Crystal record: Na3LiBr2Cl2 (Cmm2)

This crystal was built from Na3LiI4 (P-43m; itself a randomly generated crystal) by replacing I by Br, then replacing 50% of the Br by Cl in an ordered pattern.

Structure relaxed by PBE in the program VASP. Also run on that structure: G0W0@PBE (VASP). Relaxed separately: the machine-learned potential PET-OMat-S and r2SCAN+D3(BJ) (GPAW).

Computing times, on virtual CPUs of a shared server
Method | k-points | One run
PBE (VASP) | 4×4×4 | not given
r2SCAN+D3(BJ) (GPAW) | 4×4×4 | 2.8 min on 4 CPUs
HSE06@PBE (GPAW) | 2×2×2 | 48 s on 2 CPUs
G0W0@PBE (VASP) | 2×2×2 | not given
PET-OMat-S | n/a | under 1 s on 1 CPU
One run is the wall time to compute the 8-atom cell from scratch, at fixed geometry with those k-points, plus any analysis of its bands, orbitals and charges, which differs between methods.

The G0W0@PBE gap is rough, as its k-mesh is coarse. The formation energy's elemental references include the Br2 molecule.

Property | Method and value
Band gap (eV) | PBE gives 4.27, G0W0@PBE gives 7.13, r2SCAN+D3(BJ) gives 4.97
Formation energy (eV/atom) | PBE gives −1.686, PET-OMat-S gives −1.767
Volume per atom (Å³) | PBE gives 30.45, PET-OMat-S gives 30.45, r2SCAN+D3(BJ) gives 28.83
Mean static permittivity | PBE gives 4.2
Bulk modulus (GPa) | PBE gives 17, PET-OMat-S gives 16
Harmonic-mean electron mass (m_e) | PBE gives 0.450
Mean electronic permittivity | PBE gives 2.29
Shear modulus (GPa) | PBE gives 4, PET-OMat-S gives 4

In PBE the gap is nearly direct; the valence edge is mainly Br p.

At 0 K, PBE finds no imaginary vibration at the zone centre.

Orthorhombic, Cmm2 (No. 35), with a = 8.745 Å, b = 8.963 Å, c = 6.216 Å
Li 2b (0, 1/2, 0.520)
Na 4c (1/4, 1/4, 0.980), 2a (0, 0, 0.510)
Cl 4d (0.268, 0, 0.734)
Br 4e (0, 0.269, 0.271)

Na has 2 Br at 2.83 to 2.84 and 2 Cl at 2.72 to 2.73 Å; Li has 2 Br at 2.59 and 2 Cl at 2.43 Å.